Relaxed crystal structures

Ba2SbF (R-3m), relaxed in r2SCAN+rVV10:
{"group": "R-3m", "cell": {"a": 4.838, "c": 18.923}, "sites": [["Sb", "3a", 0, 0, 0], ["F", "3b", 0, 0, 0.5], ["Ba", "6c", 0, 0, 0.2355]]}

CaLaSbO (P4/nmm), relaxed in r2SCAN+rVV10:
{"group": "P4/nmm", "origin": 2, "cell": {"a": 4.59, "c": 9.261}, "sites": [["Ca", "2a", 0.75, 0.25, 0], ["La", "2c", 0.25, 0.25, 0.3243], ["O", "2c", 0.25, 0.25, 0.0775], ["Sb", "2c", 0.25, 0.25, 0.6985]]}

KLa2SbTe2 (P-3m1), relaxed in r2SCAN+rVV10:
{"group": "P-3m1", "cell": {"a": 4.657, "c": 11.872}, "sites": [["Sb", "1a", 0, 0, 0], ["K", "1b", 0, 0, 0.5], ["La", "2d", "1/3", "2/3", 0.1597], ["Te", "2d", "1/3", "2/3", 0.6906]]}

CsLa2SbS2 (P-3m1), relaxed in r2SCAN+rVV10:
{"group": "P-3m1", "cell": {"a": 4.43, "c": 11.787}, "sites": [["Sb", "1a", 0, 0, 0], ["Cs", "1b", 0, 0, 0.5], ["La", "2d", "1/3", "2/3", 0.169], ["S", "2d", "1/3", "2/3", 0.7099]]}

Cs3La6Sb3TeS5 (P31m), relaxed in r2SCAN+rVV10:
{"group": "P31m", "cell": {"a": 7.748, "c": 11.946}, "sites": [["Te", "1a", 0, 0, 0.6857], ["S", "2b", "1/3", "2/3", 0.7143], ["La", "1a", 0, 0, 0.1696], ["La", "2b", "1/3", "2/3", 0.1643], ["Sb", "3c", 0.3276, 0, 0], ["Cs", "3c", 0.362, 0, 0.4921], ["La", "3c", 0.6524, 0, 0.8354], ["S", "3c", 0.6663, 0, 0.2827]]}

La3Sb2N (Pnma), relaxed in r2SCAN+rVV10:
{"group": "Pnma", "cell": {"a": 12.584, "b": 4.429, "c": 13.112}, "sites": [["Sb", "4c", 0.1745, 0.25, 0.4797], ["Sb", "4c", 0.5116, 0.25, 0.6779], ["N", "4c", 0.2532, 0.25, 0.201], ["La", "4c", 0.1404, 0.25, 0.0666], ["La", "4c", 0.2731, 0.25, 0.7892], ["La", "4c", 0.4252, 0.25, 0.1402]]}

La4Sb3N (I-42d), relaxed in r2SCAN+rVV10:
{"group": "I-42d", "cell": {"a": 10.776, "c": 8.601}, "sites": [["N", "4a", 0, 0, 0], ["Sb", "4b", 0, 0, 0.5], ["Sb", "8d", 0.2087, 0.25, 0.125], ["La", "16e", 0.8282, 0.0404, 0.1665]]}

Ac3Sb2N (Pnma), relaxed in r2SCAN+rVV10:
{"group": "Pnma", "cell": {"a": 12.996, "b": 4.579, "c": 13.618}, "sites": [["Sb", "4c", 0.1749, 0.25, 0.4818], ["Sb", "4c", 0.5116, 0.25, 0.6779], ["N", "4c", 0.2528, 0.25, 0.2023], ["Ac", "4c", 0.1395, 0.25, 0.0663], ["Ac", "4c", 0.273, 0.25, 0.7907], ["Ac", "4c", 0.4267, 0.25, 0.1407]]}

CsAc3Sb2S2 (R-3m), relaxed in r2SCAN+rVV10:
{"group": "R-3m", "cell": {"a": 4.645, "c": 47.409}, "sites": [["Ac", "3a", 0, 0, 0], ["Cs", "3b", 0, 0, 0.5], ["S", "6c", 0, 0, 0.1157], ["Ac", "6c", 0, 0, 0.2481], ["Sb", "6c", 0, 0, 0.3757]]}

Ac4SbAs2N (I-42d), relaxed in r2SCAN:
{"group": "I-42d", "cell": {"a": 10.824, "c": 8.719}, "sites": [["N", "4a", 0, 0, 0], ["Sb", "4b", 0, 0, 0.5], ["As", "8d", 0.2113, 0.25, 0.125], ["Ac", "16e", 0.8171, 0.0405, 0.1612]]}

Ac3SbAsN (P21/c), relaxed in r2SCAN+rVV10:
{"group": "P2_1/n", "cell": {"a": 9.012, "b": 13.372, "c": 12.67, "beta": 89.93}, "sites": [["Sb", "4e", 0.1265, 0.4868, 0.1737], ["As", "4e", 0.6244, 0.486, 0.1769], ["As", "4e", 0.1266, 0.6806, 0.5071], ["Sb", "4e", 0.6246, 0.6815, 0.5131], ["N", "4e", 0.1201, 0.2076, 0.2537], ["N", "4e", 0.6275, 0.205, 0.2488], ["Ac", "4e", 0.1233, 0.07, 0.1379], ["Ac", "4e", 0.6233, 0.068, 0.1328], ["Ac", "4e", 0.1231, 0.7945, 0.2761], ["Ac", "4e", 0.6296, 0.8008, 0.2699], ["Ac", "4e", 0.1132, 0.1412, 0.4302], ["Ac", "4e", 0.6354, 0.1389, 0.4266]]}

Ac3Sb2N (Pnma), relaxed in r2SCAN:
{"group": "Pnma", "cell": {"a": 9.582, "b": 4.646, "c": 18.437}, "sites": [["Sb", "4c", 0.4206, 0.25, 0.7138], ["Sb", "4c", 0.2474, 0.25, 0.4546], ["N", "4c", 0.3694, 0.25, 0.1338], ["Ac", "4c", 0.3244, 0.25, 0.2628], ["Ac", "4c", 0.1493, 0.25, 0.0726], ["Ac", "4c", 0.0119, 0.25, 0.6041]]}

Ac9Sb4As2N3 (Pnma), relaxed in r2SCAN+rVV10:
{"group": "Pnma", "cell": {"a": 12.771, "b": 13.595, "c": 13.466}, "sites": [["As", "4c", 0.1762, 0.25, 0.4853], ["Sb", "8d", 0.1749, 0.5807, 0.4857], ["As", "4c", 0.5063, 0.25, 0.6861], ["Sb", "8d", 0.5113, 0.5814, 0.6769], ["N", "4c", 0.2534, 0.25, 0.2032], ["N", "8d", 0.252, 0.5862, 0.2066], ["Ac", "4c", 0.1397, 0.25, 0.0661], ["Ac", "8d", 0.1361, 0.5926, 0.0701], ["Ac", "4c", 0.2703, 0.25, 0.7977], ["Ac", "8d", 0.2731, 0.5838, 0.7946], ["Ac", "4c", 0.4315, 0.25, 0.1407], ["Ac", "8d", 0.4273, 0.5906, 0.1404]]}

Ac3SbAsN (Pnma), relaxed in r2SCAN+rVV10:
{"group": "Pnma", "cell": {"a": 12.355, "b": 4.568, "c": 13.536}, "sites": [["Sb", "4c", 0.1826, 0.25, 0.4901], ["As", "4c", 0.5074, 0.25, 0.6887], ["N", "4c", 0.2496, 0.25, 0.2103], ["Ac", "4c", 0.1255, 0.25, 0.0798], ["Ac", "4c", 0.2676, 0.25, 0.7991], ["Ac", "4c", 0.4317, 0.25, 0.1451]]}
